Relaxed structures from a DFT study of Rh on Si's site in Si3N4 (P63/m)

They can include metastable forms and reference structures, such as a clean host or a free molecule. Learned potentials proposed many of the starting structures, and made any amorphous part.

A periodic cell (N96RhSi71, net moment 1 μB), relaxed in HSE06:
168
Lattice="0 -13.173 0 11.4082 -6.5865 0 -3.8027 6.5865 11.6245" pbc="T T T"
N 8.644 -15.364 0.724
Si 5.508 -14.734 0.724
Rh 2.736 -14.266 0.73
Si 10.028 -14.315 0.723
N 5.028 -13.037 0.726
N 8.985 -11.201 0.723
N 1.381 -11.123 0.728
Si -0.22 -10.479 0.727
Si 7.395 -10.516 0.725
N -0.005 -8.766 0.726
N 7.621 -8.803 0.728
N 4.832 -8.74 0.73
Si 1.589 -8.105 0.728
Si 9.221 -8.124 0.727
Si 6.253 -7.748 0.731
N 1.398 -6.384 0.727
N 9.031 -6.394 0.727
N 5.206 -4.741 0.73
Si 3.62 -4.078 0.727
N 4.017 -2.411 0.717
N 1.1 -2.242 0.727
N 10.394 -17.579 2.186
Si 7.855 -15.867 2.187
N 6.292 -15.112 2.199
N 9.988 -13.37 2.175
Si 5.136 -12.02 2.19
Si 2.184 -11.565 2.205
Si 9.824 -11.643 2.176
N 6.577 -11.045 2.163
N 3.799 -10.944 2.176
Si 4.022 -9.234 2.181
N 10.061 -8.563 2.179
N 2.433 -8.54 2.182
N 6.237 -6.815 2.196
Si 1.369 -5.444 2.185
Si 9.005 -5.447 2.181
Si 6.042 -5.1 2.194
N 2.802 -4.468 2.188
N 0.006 -4.39 2.185
N 7.622 -4.404 2.181
Si 0.256 -2.67 2.171
N 2.235 -13.252 2.323
N 8.643 -15.362 3.639
Si 5.391 -14.689 3.634
Si 10.025 -14.314 3.628
N 5.189 -12.967 3.635
N 8.979 -11.207 3.625
Si -0.225 -10.473 3.647
Si 7.39 -10.521 3.623
N -0.008 -8.763 3.631
N 4.829 -8.758 3.638
N 7.616 -8.806 3.628
Si 1.589 -8.107 3.637
Si 9.212 -8.123 3.628
Si 6.245 -7.757 3.644
N 1.396 -6.385 3.639
N 9.025 -6.394 3.635
N 5.186 -4.609 3.627
Si 3.592 -3.907 3.627
N 3.788 -2.176 3.599
N 1.379 -11.106 3.673
N 1.03 -2.207 3.654
Si 2.38 -1.13 3.662
Si 5.174 -12.019 5.091
Si 2.203 -11.636 5.1
N 3.801 -10.974 5.092
N 6.582 -11.006 5.079
Si 4.013 -9.258 5.086
N 2.431 -8.547 5.09
N -1.422 -6.788 5.078
N 6.203 -6.794 5.087
Si 1.38 -5.433 5.085
Si 8.987 -5.437 5.086
Si -1.596 -5.064 5.081
Si 6.014 -5.068 5.085
N -0.003 -4.399 5.094
N 2.786 -4.411 5.082
N 7.605 -4.396 5.08
Si 0.211 -2.686 5.095
Si 7.817 -2.681 5.083
N -1.372 -1.977 5.09
N 6.228 -1.972 5.081
N 2.372 -0.192 5.119
N -1.025 2.179 5.095
N 8.621 -15.355 6.532
N 5.21 -12.972 6.539
N 8.976 -11.192 6.526
Si -0.215 -10.494 6.548
Si 7.39 -10.497 6.531
N -0.005 -8.777 6.543
N 4.821 -8.762 6.538
N 7.603 -8.781 6.538
Si 1.59 -8.104 6.54
Si 9.199 -8.108 6.538
Si -1.391 -7.739 6.525
Si 6.224 -7.741 6.54
N 1.408 -6.38 6.539
N 9.018 -6.383 6.539
N 5.174 -4.616 6.535
Si 3.588 -3.913 6.538
N 1.02 -2.183 6.548
N 3.798 -2.196 6.535
Si 5.393 -1.524 6.539
N 1.372 -11.192 6.558
Si 2.416 -1.153 6.553
Si 5.184 -12.025 7.993
N 3.804 -10.981 7.996
N 6.579 -10.996 7.984
Si 4.016 -9.265 7.989
N 2.428 -8.555 7.994
N -1.433 -6.78 7.962
N 6.187 -6.789 7.987
Si 1.371 -5.431 7.987
Si -1.601 -5.051 7.981
Si 6.011 -5.066 7.987
N -0.003 -4.388 7.994
N 2.782 -4.42 7.993
N 7.603 -4.4 7.981
Si 0.21 -2.673 7.997
Si 7.816 -2.687 7.984
N -1.371 -1.962 7.992
N 6.231 -1.98 7.987
N 2.4 -0.207 8.005
Si -2.422 1.152 7.991
Si 2.211 1.52 8.002
N -1.017 2.177 8.002
Si 7.38 -10.475 9.432
N 4.843 -8.775 9.432
N 7.599 -8.765 9.445
Si 1.59 -8.102 9.442
Si -1.42 -7.72 9.417
Si 6.225 -7.728 9.441
N 1.387 -6.38 9.442
N 5.176 -4.622 9.443
N -2.425 -4.526 9.41
Si 3.587 -3.935 9.45
N 1.027 -2.174 9.447
Si -2.213 -1.521 9.442
Si 5.409 -1.537 9.45
Si 2.441 -1.171 9.444
N -2.408 0.2 9.439
N 5.222 0.192 9.443
N -2.774 4.38 9.425
N -0.013 -8.763 9.476
N 3.813 -2.22 9.451
N 1.385 1.979 9.459
Si -0.209 2.679 9.455
N -1.562 -6.671 10.761
Si 5.202 -12.034 10.898
N 3.82 -10.99 10.897
N 6.591 -10.993 10.893
Si 4.054 -9.28 10.885
N 2.493 -8.523 10.875
N 6.186 -6.784 10.895
Si 1.333 -5.434 10.888
Si 6.021 -5.057 10.894
Si -1.619 -4.981 10.878
N 2.775 -4.459 10.91
N -0.004 -4.359 10.907
N 7.611 -4.391 10.89
Si 0.218 -2.648 10.903
N -1.37 -1.954 10.898
N 6.257 -1.977 10.899
N 2.435 -0.229 10.891
Si -2.434 1.142 10.893
Si 2.24 1.487 10.891
N -1.001 2.117 10.891
Si -3.546 3.916 10.908

A periodic cell (N96RhSi71, charge +1), relaxed in HSE06:
168
Lattice="0 -13.173 0 11.4082 -6.5865 0 -3.8027 6.5865 11.6245" pbc="T T T"
N 1.03 -2.043 0.581
N 8.629 -15.368 0.718
Si 5.423 -14.686 0.724
Si 10.026 -14.354 0.712
Si 2.487 -14.279 0.705
N 5.218 -12.965 0.725
N 1.377 -11.206 0.724
N 8.963 -11.221 0.72
Si -0.215 -10.514 0.725
Si 7.382 -10.493 0.721
N 0.002 -8.795 0.728
N 4.83 -8.76 0.735
N 7.615 -8.783 0.729
Si 1.598 -8.146 0.723
Si 9.209 -8.116 0.705
Si 6.232 -7.74 0.732
N 1.46 -6.408 0.713
N 9.026 -6.394 0.724
N 5.149 -4.63 0.739
Si 3.588 -3.883 0.711
N 3.827 -2.182 0.73
N 10.388 -17.596 2.179
Si 7.827 -15.864 2.173
N 6.251 -15.142 2.175
N 2.42 -13.369 2.179
N 9.975 -13.417 2.176
Si 5.185 -12.017 2.178
Si 9.708 -11.725 2.177
Si 2.215 -11.641 2.18
N 3.808 -10.976 2.18
N 6.587 -10.995 2.179
Si 4.026 -9.264 2.185
N 2.432 -8.573 2.184
N 10.037 -8.594 2.179
N 6.203 -6.794 2.184
Si 1.458 -5.54 2.181
Si 8.986 -5.447 2.179
Si 6.009 -5.072 2.181
N -0.014 -4.583 2.18
N 7.602 -4.405 2.178
N 2.681 -4.298 2.18
Rh 0.372 -2.829 2.179
N 8.629 -15.368 3.629
Si 5.422 -14.686 3.626
Si 10.027 -14.354 3.639
N 5.218 -12.965 3.63
N 1.377 -11.206 3.636
N 8.963 -11.22 3.635
Si -0.215 -10.514 3.634
Si 7.382 -10.493 3.636
N 0.002 -8.796 3.632
N 4.829 -8.761 3.637
N 7.615 -8.783 3.631
Si 1.599 -8.147 3.645
Si 6.231 -7.74 3.636
N 1.46 -6.409 3.649
N 9.026 -6.393 3.634
N 5.149 -4.631 3.623
Si 3.588 -3.883 3.649
N 3.827 -2.182 3.625
Si 9.209 -8.115 3.653
Si 2.487 -1.106 3.653
N 1.03 -2.043 3.777
Si 5.183 -12.017 5.086
Si 2.217 -11.634 5.096
N 3.81 -10.972 5.084
N 6.583 -10.993 5.087
Si 4.024 -9.261 5.091
N 2.43 -8.576 5.096
N -1.397 -6.794 5.075
N 6.196 -6.794 5.087
Si 1.388 -5.43 5.095
Si 8.982 -5.439 5.088
Si -1.591 -5.071 5.086
Si 6.002 -5.072 5.083
N 0.005 -4.382 5.059
N 2.776 -4.393 5.087
N 7.596 -4.401 5.077
Si 7.817 -2.687 5.078
N -1.398 -1.987 5.114
N 6.237 -1.973 5.079
N 2.433 -0.183 5.11
N -1.023 2.169 5.088
Si 0.186 -2.656 5.155
N 8.627 -15.35 6.52
N 5.214 -12.967 6.535
N 1.373 -11.199 6.545
N 8.981 -11.202 6.532
Si -0.214 -10.499 6.539
Si 7.392 -10.499 6.54
N 0 -8.783 6.536
N 4.82 -8.758 6.543
N 7.596 -8.783 6.547
Si 1.592 -8.111 6.543
Si -1.378 -7.742 6.531
Si 6.221 -7.739 6.543
N 1.411 -6.381 6.538
N 9.008 -6.382 6.544
N 5.172 -4.618 6.536
Si 3.591 -3.906 6.545
N 3.802 -2.193 6.533
Si 5.394 -1.518 6.528
Si 9.18 -8.106 6.56
N 1.017 -2.161 6.578
Si 2.428 -1.146 6.555
Si 5.181 -12.018 7.988
N 3.802 -10.975 7.992
N 6.586 -11.001 7.991
Si 4.014 -9.261 7.992
N 2.428 -8.557 7.994
N -1.404 -6.787 7.977
N 6.196 -6.789 7.994
Si 1.381 -5.431 7.993
Si -1.592 -5.063 7.987
Si 6.011 -5.066 7.989
N 0 -4.388 7.989
N 2.783 -4.411 7.992
N 7.603 -4.388 7.994
Si 0.206 -2.671 8.019
Si 7.812 -2.672 7.964
N -1.381 -1.972 8.004
N 6.225 -1.974 7.977
N 2.397 -0.199 8.004
Si -2.424 1.156 7.993
Si 2.21 1.525 7.998
N -1.023 2.177 7.992
Si 7.39 -10.5 9.443
N 0.001 -8.78 9.444
N 4.824 -8.766 9.444
Si 1.595 -8.105 9.444
Si -1.373 -7.734 9.427
Si 6.224 -7.743 9.442
N 1.412 -6.38 9.444
N -2.429 -4.613 9.439
N 5.178 -4.617 9.446
Si 3.59 -3.912 9.443
N 3.793 -2.197 9.438
Si 5.379 -1.52 9.421
N -2.393 0.206 9.45
N 5.207 0.203 9.439
Si -0.212 2.68 9.439
N -2.785 4.425 9.405
N 7.603 -8.783 9.451
N 1.018 -2.169 9.46
Si -2.215 -1.524 9.453
Si 2.419 -1.15 9.451
N 1.369 1.97 9.452
Si 7.792 -2.656 10.828
Si 5.18 -12.026 10.894
N 3.794 -10.987 10.905
N 6.583 -11.005 10.895
Si 4.015 -9.274 10.89
N 2.435 -8.559 10.894
N -1.369 -6.77 10.872
N 6.207 -6.795 10.9
Si 1.381 -5.431 10.894
Si 6.014 -5.072 10.893
Si -1.586 -5.048 10.888
N 0.007 -4.385 10.901
N 2.78 -4.407 10.895
N 7.61 -4.382 10.925
Si 0.22 -2.674 10.908
N -1.374 -1.989 10.898
N 6.208 -1.988 10.868
N 2.394 -0.206 10.907
Si -2.415 1.157 10.893
Si 2.2 1.516 10.903
N -1.027 2.194 10.898

A periodic cell (N96RhSi71, charge -5), relaxed in HSE06:
168
Lattice="0 -13.173 0 11.4082 -6.5865 0 -3.8027 6.5865 11.6245" pbc="T T T"
Rh 2.141 -13.871 0.13
N 8.621 -15.356 0.721
Si 5.346 -14.696 0.719
Si 9.991 -14.3 0.723
N 5.293 -12.958 0.739
N 8.957 -11.2 0.722
Si 7.34 -10.514 0.682
N 7.617 -8.785 0.732
N -0.037 -8.727 0.731
Si 1.57 -8.087 0.73
Si 9.223 -8.128 0.719
Si 6.266 -7.72 0.738
N 1.362 -6.361 0.727
N 9.032 -6.386 0.733
N 5.169 -4.721 0.724
Si 3.599 -3.865 0.714
N 0.927 -2.291 0.746
N 3.897 -2.271 0.736
N 1.411 -10.962 0.809
Si -0.19 -10.455 0.755
N 4.819 -8.639 0.755
N 10.378 -17.559 2.201
Si 7.806 -15.84 2.172
N 6.257 -15.121 2.19
N 9.94 -13.366 2.184
Si 5.165 -12.012 2.15
Si 2.217 -11.613 2.198
Si 9.793 -11.635 2.183
N 6.579 -10.967 2.187
N 3.827 -10.918 2.219
Si 4.017 -9.224 2.172
N 10.006 -8.572 2.205
N 2.438 -8.49 2.184
N 6.261 -6.785 2.208
Si 1.365 -5.412 2.175
Si 8.995 -5.426 2.179
Si 6.014 -5.069 2.169
N -0.031 -4.408 2.234
N 2.788 -4.443 2.176
N 7.609 -4.389 2.175
Si 0.215 -2.675 2.163
N 2.387 -13.235 2.339
N 8.629 -15.361 3.627
Si 5.38 -14.678 3.607
Si 10.007 -14.311 3.634
N 5.249 -12.948 3.638
Si -0.206 -10.47 3.647
Si 7.387 -10.495 3.632
N -0.016 -8.749 3.625
N 4.82 -8.726 3.642
Si 1.586 -8.093 3.629
Si 9.197 -8.109 3.639
Si 6.235 -7.736 3.644
N 1.391 -6.372 3.634
N 9.023 -6.379 3.637
N 5.17 -4.618 3.624
Si 3.579 -3.88 3.599
N 1.015 -2.191 3.648
Si 2.4 -1.107 3.582
N 8.968 -11.2 3.657
N 1.386 -11.083 3.687
N 7.604 -8.778 3.669
N 3.795 -2.176 3.654
Si 5.192 -12.011 5.08
Si 2.204 -11.659 5.082
N 3.807 -10.977 5.103
N 6.596 -10.985 5.105
Si 4.009 -9.262 5.077
N 2.434 -8.543 5.077
N -1.438 -6.794 5.093
N 6.201 -6.789 5.098
Si 1.383 -5.424 5.078
Si 8.987 -5.43 5.084
Si -1.596 -5.068 5.117
Si 6.003 -5.064 5.074
N -0.004 -4.393 5.113
N 2.783 -4.397 5.067
N 7.597 -4.401 5.059
Si 0.222 -2.675 5.088
Si 7.805 -2.682 5.065
N -1.373 -1.971 5.096
N 6.226 -1.971 5.071
N 2.364 -0.206 5.12
N -1.023 2.177 5.094
N 8.614 -15.393 6.505
N 5.239 -12.96 6.538
Si -0.207 -10.498 6.549
N -0.008 -8.782 6.504
N 4.833 -8.773 6.527
Si 1.588 -8.114 6.533
Si 9.209 -8.114 6.55
Si 6.229 -7.75 6.542
N 1.439 -6.384 6.513
N 9.013 -6.39 6.53
N 5.16 -4.62 6.521
Si 3.588 -3.88 6.516
N 3.807 -2.173 6.521
Si 5.398 -1.514 6.524
Si 2.41 -1.151 6.541
N 1.381 -11.201 6.553
N 9.004 -11.202 6.579
Si 7.423 -10.509 6.562
N 7.613 -8.783 6.554
Si -1.414 -7.753 6.564
N 1.013 -2.186 6.56
N 7.574 -4.428 7.924
Si 5.205 -12.02 7.998
N 3.818 -10.993 7.991
N 6.596 -10.989 8.008
Si 4.02 -9.277 7.98
N 2.441 -8.609 7.95
N -1.491 -6.845 7.985
N 6.17 -6.803 7.989
Si 1.449 -5.443 7.98
Si 5.986 -5.074 7.984
N 0.031 -4.427 8.029
N 2.78 -4.338 7.952
Si 0.218 -2.707 8.023
Si 7.814 -2.709 7.972
N -1.366 -1.969 8.002
N 6.224 -1.981 7.968
N 2.412 -0.206 7.995
Si -2.433 1.155 7.985
Si 2.217 1.516 7.999
N -1.01 2.139 7.984
Si -1.568 -5.137 8.08
N 1.743 -6.388 9.345
N 0.051 -8.818 9.356
N 4.829 -8.783 9.432
Si 1.616 -8.104 9.423
Si 6.214 -7.745 9.45
N 5.149 -4.622 9.428
N 3.805 -2.199 9.424
Si 5.399 -1.535 9.437
Si 2.438 -1.158 9.447
N -2.428 0.211 9.428
N 5.237 0.204 9.444
N 1.383 1.934 9.449
Si -0.205 2.682 9.449
N -2.76 4.281 9.368
Si 7.431 -10.503 9.471
N 7.602 -8.772 9.452
N -2.415 -4.584 9.473
Si 3.543 -3.925 9.468
N 1.008 -2.123 9.453
Si -2.213 -1.506 9.453
Si -1.343 -7.728 9.615
N -0.445 -6.41 10.373
Si 1.076 -5.566 10.828
Si 5.212 -12.018 10.906
N 3.819 -10.987 10.896
N 6.594 -10.974 10.922
Si 4.002 -9.262 10.891
N 2.452 -8.558 10.882
N 6.149 -6.783 10.888
Si 6.004 -5.043 10.887
N 2.709 -4.391 10.883
N 7.582 -4.4 10.852
Si 0.209 -2.6 10.936
N 6.219 -1.985 10.872
N -1.369 -1.862 10.905
N 2.456 -0.21 10.893
Si -2.441 1.177 10.89
Si 2.22 1.506 10.905
N -1.004 2.131 10.884
Si -3.535 3.955 10.891
Si -1.583 -5.175 10.977
N -0.029 -4.23 11.026

A periodic cell (N96RhSi71, charge -3), relaxed in HSE06:
168
Lattice="0 -13.173 0 11.4082 -6.5865 0 -3.8027 6.5865 11.6245" pbc="T T T"
N 8.629 -15.367 0.721
Si 5.359 -14.677 0.748
Si 10.018 -14.343 0.725
N 5.273 -12.951 0.721
N 8.951 -11.215 0.732
Si -0.182 -10.516 0.734
N 0.002 -8.788 0.729
N 7.613 -8.786 0.727
N 4.82 -8.6 0.696
Si 1.579 -8.077 0.723
Si 9.216 -8.134 0.726
Si 6.28 -7.698 0.707
N 1.373 -6.363 0.721
N 9.029 -6.391 0.723
N 5.165 -4.637 0.716
Si 3.563 -3.868 0.744
N 0.932 -2.419 0.682
N 1.398 -11.221 0.752
Si 7.342 -10.515 0.767
N 3.834 -2.217 0.832
Rh 2.262 -1.003 1.141
N 3.865 -10.723 2.132
N 10.392 -17.586 2.18
Si 7.816 -15.846 2.178
N 6.262 -15.132 2.19
N 9.97 -13.396 2.172
Si 4.921 -12.107 2.233
Si 9.789 -11.665 2.187
Si 2.345 -11.483 2.21
N 6.515 -10.996 2.193
Si 4.056 -9.075 2.164
N 10.038 -8.569 2.188
N 2.427 -8.467 2.179
N 6.253 -6.77 2.179
Si 1.361 -5.428 2.193
Si 8.99 -5.438 2.176
Si 6.013 -5.052 2.168
N -0.037 -4.438 2.238
N 2.783 -4.448 2.198
N 7.614 -4.391 2.174
Si 0.242 -2.708 2.175
N 3.173 -12.932 2.514
Si 2.484 -1.155 3.415
N 8.637 -15.371 3.635
Si 10.019 -14.33 3.625
N 1.382 -11.152 3.627
N 8.948 -11.217 3.639
Si -0.204 -10.49 3.628
Si 7.35 -10.511 3.609
N -0.004 -8.773 3.625
N 7.609 -8.783 3.644
Si 1.585 -8.09 3.642
Si 9.205 -8.124 3.63
Si 6.265 -7.71 3.641
N 9.024 -6.389 3.63
N 5.181 -4.635 3.632
Si 3.597 -3.897 3.631
Si 5.433 -14.69 3.654
N 5.42 -12.97 3.707
N 4.819 -8.645 3.654
N 1.391 -6.378 3.654
N 1.018 -2.214 3.661
N 3.861 -2.21 3.688
Si 2.228 -11.708 5.045
N 2.353 -0.245 5.047
Si 5.228 -12.019 5.098
N 3.822 -10.989 5.056
N 6.578 -10.937 5.113
Si 4.02 -9.264 5.07
N 2.431 -8.556 5.087
N -1.424 -6.796 5.071
N 6.234 -6.774 5.105
Si 1.373 -5.424 5.097
Si 8.996 -5.438 5.079
Si -1.608 -5.067 5.086
Si 6.019 -5.056 5.086
N -0.016 -4.401 5.119
N 2.786 -4.42 5.09
N 7.617 -4.4 5.077
Si 0.214 -2.68 5.09
Si 7.828 -2.688 5.087
N -1.381 -1.975 5.096
N 6.251 -2.002 5.113
N -1.01 2.169 5.079
N 8.638 -15.373 6.53
N 1.392 -11.207 6.514
N 8.975 -11.198 6.542
Si -0.193 -10.506 6.53
Si 7.402 -10.478 6.549
N 0.004 -8.787 6.518
N 4.816 -8.752 6.536
Si 1.593 -8.108 6.541
Si 9.203 -8.103 6.543
Si -1.383 -7.746 6.523
Si 6.224 -7.734 6.545
N 1.414 -6.383 6.547
N 9.026 -6.378 6.535
N 5.172 -4.614 6.538
Si 3.585 -3.9 6.536
N 3.8 -2.189 6.546
Si 5.393 -1.524 6.538
Si 2.405 -1.154 6.489
N 5.24 -12.966 6.557
N 7.608 -8.764 6.564
N 1.013 -2.192 6.553
N -1.432 -6.802 7.942
Si 5.191 -12.011 7.996
N 3.805 -10.976 7.983
N 6.583 -10.976 8
Si 4.004 -9.259 7.987
N 2.423 -8.556 7.997
N 6.178 -6.786 7.997
Si 1.382 -5.433 8.004
Si -1.598 -5.08 8.004
Si 6.005 -5.059 7.994
N -0.002 -4.397 8.008
N 2.775 -4.397 7.989
N 7.6 -4.397 7.965
Si 0.21 -2.68 8.001
Si 7.821 -2.678 7.985
N -1.373 -1.962 7.995
N 6.229 -1.978 7.988
N 2.396 -0.203 7.963
Si -2.418 1.159 7.986
Si 2.211 1.517 7.972
N -1.007 2.167 7.982
Si 7.401 -10.477 9.448
N -0.005 -8.782 9.422
N 4.81 -8.763 9.441
Si 6.205 -7.736 9.448
N 1.448 -6.371 9.449
N 5.149 -4.627 9.44
N -2.415 -4.517 9.424
N 3.797 -2.187 9.426
N 1.013 -2.139 9.442
Si -2.217 -1.517 9.445
Si 5.39 -1.52 9.437
Si 2.429 -1.138 9.421
N -2.393 0.206 9.433
N 5.223 0.211 9.443
N 1.377 1.97 9.43
Si -0.215 2.686 9.449
N -2.785 4.381 9.422
N 7.589 -8.758 9.454
Si 1.575 -8.099 9.461
Si -1.396 -7.718 9.456
Si 3.573 -3.901 9.452
N -1.362 -6.676 10.702
N 7.559 -4.443 10.819
Si 5.192 -12.018 10.9
N 3.811 -10.972 10.894
N 6.602 -11.001 10.902
Si 3.997 -9.254 10.9
N 2.418 -8.561 10.906
N 6.156 -6.807 10.903
Si 1.366 -5.425 10.92
Si -1.561 -5.068 10.871
Si 5.977 -5.081 10.9
N 2.766 -4.378 10.898
N 0.02 -4.331 10.915
Si 7.799 -2.72 10.871
Si 0.221 -2.631 10.908
N 6.209 -1.988 10.873
N -1.38 -1.944 10.902
N 2.454 -0.179 10.867
Si -2.437 1.167 10.888
Si 2.21 1.536 10.89
N -1.016 2.156 10.892

A periodic cell (N96RhSi71, charge -2, net moment 3 μB), relaxed in HSE06:
168
Lattice="0 -13.173 0 11.4082 -6.5865 0 -3.8027 6.5865 11.6245" pbc="T T T"
N 8.632 -15.412 0.733
Si 5.428 -14.688 0.714
Si 10.009 -14.368 0.724
N 5.24 -12.962 0.722
N 1.383 -11.217 0.732
N 8.951 -11.237 0.725
Si -0.209 -10.527 0.727
Si 7.392 -10.494 0.73
N -0.004 -8.808 0.731
N 4.798 -8.739 0.73
Si 1.593 -8.143 0.742
Si 9.179 -8.109 0.719
Si 6.215 -7.74 0.736
N 5.176 -4.614 0.728
Si 3.585 -3.891 0.725
N 3.858 -2.188 0.711
Si 2.478 -14.304 0.765
N 7.569 -8.784 0.778
N 1.497 -6.431 0.758
N 8.977 -6.371 0.752
N 1.158 -2.073 1.008
N 10.39 -17.599 2.187
Si 7.812 -15.866 2.176
N 6.243 -15.137 2.176
N 10.006 -13.387 2.16
N 2.516 -13.324 2.225
Si 5.185 -12.018 2.177
Si 2.236 -11.636 2.191
Si 9.832 -11.648 2.158
N 3.823 -10.957 2.177
N 6.581 -10.995 2.186
Si 4.018 -9.252 2.185
N 2.418 -8.597 2.2
N 10.008 -8.57 2.198
N 6.179 -6.788 2.19
Si 1.391 -5.432 2.174
Si 8.975 -5.436 2.191
Si 6.001 -5.066 2.184
N 0.013 -4.387 2.201
N 2.803 -4.424 2.183
N 7.592 -4.399 2.2
Si 0.22 -2.642 2.224
N 8.627 -15.35 3.608
Si 5.385 -14.694 3.62
Si 10.027 -14.325 3.618
N 5.228 -12.967 3.629
N 1.378 -11.196 3.638
N 8.983 -11.209 3.621
Si -0.211 -10.502 3.635
Si 7.4 -10.5 3.629
N -0.004 -8.785 3.634
N 4.819 -8.747 3.637
Si 1.587 -8.11 3.639
Si 9.194 -8.112 3.638
Si 6.227 -7.737 3.64
N 1.416 -6.384 3.636
N 9.005 -6.384 3.647
N 5.175 -4.612 3.641
Si 3.588 -3.908 3.632
N 3.796 -2.195 3.625
Si 2.415 -1.146 3.636
N 7.598 -8.783 3.656
N 1.003 -2.148 3.71
Si 5.187 -12.021 5.078
Si 2.215 -11.652 5.089
N 3.808 -10.974 5.074
N 6.59 -11 5.083
Si 4.013 -9.26 5.082
N 2.426 -8.56 5.09
N -1.397 -6.787 5.063
N 6.196 -6.786 5.093
Si 1.383 -5.43 5.084
Si 8.982 -5.432 5.095
Si -1.587 -5.066 5.074
Si 6.014 -5.059 5.093
N 0.002 -4.387 5.105
N 2.786 -4.413 5.086
N 7.605 -4.387 5.078
Si 0.203 -2.666 5.123
Si 7.809 -2.667 5.052
N -1.391 -1.979 5.101
N 6.216 -1.979 5.065
N 2.403 -0.197 5.1
N -1.017 2.168 5.087
N 8.611 -15.32 6.463
N 5.208 -12.971 6.523
N 1.376 -11.194 6.536
N 8.982 -11.2 6.528
Si -0.213 -10.496 6.541
Si 7.396 -10.502 6.536
N -0.001 -8.782 6.532
N 4.825 -8.765 6.53
N 7.597 -8.784 6.546
Si 1.588 -8.105 6.54
Si 9.188 -8.11 6.546
Si -1.384 -7.733 6.529
Si 6.224 -7.738 6.544
N 1.426 -6.38 6.534
N 9.016 -6.384 6.545
N 5.178 -4.621 6.547
Si 3.593 -3.913 6.54
N 3.794 -2.196 6.519
Si 5.39 -1.527 6.53
Si 2.421 -1.15 6.544
N 1.012 -2.159 6.566
N -1.283 -6.738 7.94
Si 7.826 -2.641 7.948
Si 5.174 -12.024 7.979
N 3.792 -10.985 7.96
N 6.587 -11.011 7.983
Si 4.012 -9.28 7.972
N 2.444 -8.548 7.982
N 6.198 -6.8 8.001
Si 1.382 -5.432 7.988
Si -1.567 -5.051 7.976
Si 6.028 -5.06 8.01
N 0.018 -4.372 8.001
N 2.778 -4.41 7.983
N 7.618 -4.385 7.976
Si 0.212 -2.665 8.007
N -1.389 -2.012 7.985
N 6.205 -1.984 7.971
N 2.378 -0.201 7.995
Si -2.413 1.156 8.004
Si 2.2 1.52 7.993
N -0.999 2.163 7.989
N -2.645 4.516 9.164
Si 7.397 -10.527 9.443
N 4.829 -8.826 9.418
N 7.601 -8.807 9.444
Si 1.627 -8.101 9.446
Si 6.206 -7.781 9.438
Si -1.324 -7.716 9.402
N 1.438 -6.375 9.443
N 5.148 -4.65 9.444
N -2.42 -4.633 9.437
Si 3.589 -3.907 9.439
N 3.765 -2.198 9.396
Si -2.211 -1.556 9.441
Si 5.376 -1.523 9.45
Si 2.412 -1.154 9.447
N -2.307 0.157 9.42
N 5.175 0.215 9.417
N 1.375 1.974 9.447
Si -0.217 2.695 9.448
N 0.057 -8.775 9.451
N 0.994 -2.152 9.46
N 3.8 -10.996 10.894
N 6.591 -11.032 10.897
Si 4.032 -9.289 10.889
N 2.478 -8.537 10.892
N 6.055 -6.896 10.893
N -1.348 -6.79 10.896
Si 1.388 -5.427 10.895
Si 5.974 -5.156 10.897
Si -1.581 -5.087 10.897
N 7.563 -4.74 10.902
N 0.006 -4.391 10.9
N 2.775 -4.392 10.897
Si 0.203 -2.677 10.907
N -1.395 -2.015 10.904
N 6.072 -1.908 10.897
N 2.386 -0.208 10.904
Si -2.393 1.07 10.901
Si 5.177 1.12 10.897
Si 2.206 1.516 10.9
N -1.014 2.158 10.898
Rh -3.455 3.806 10.898
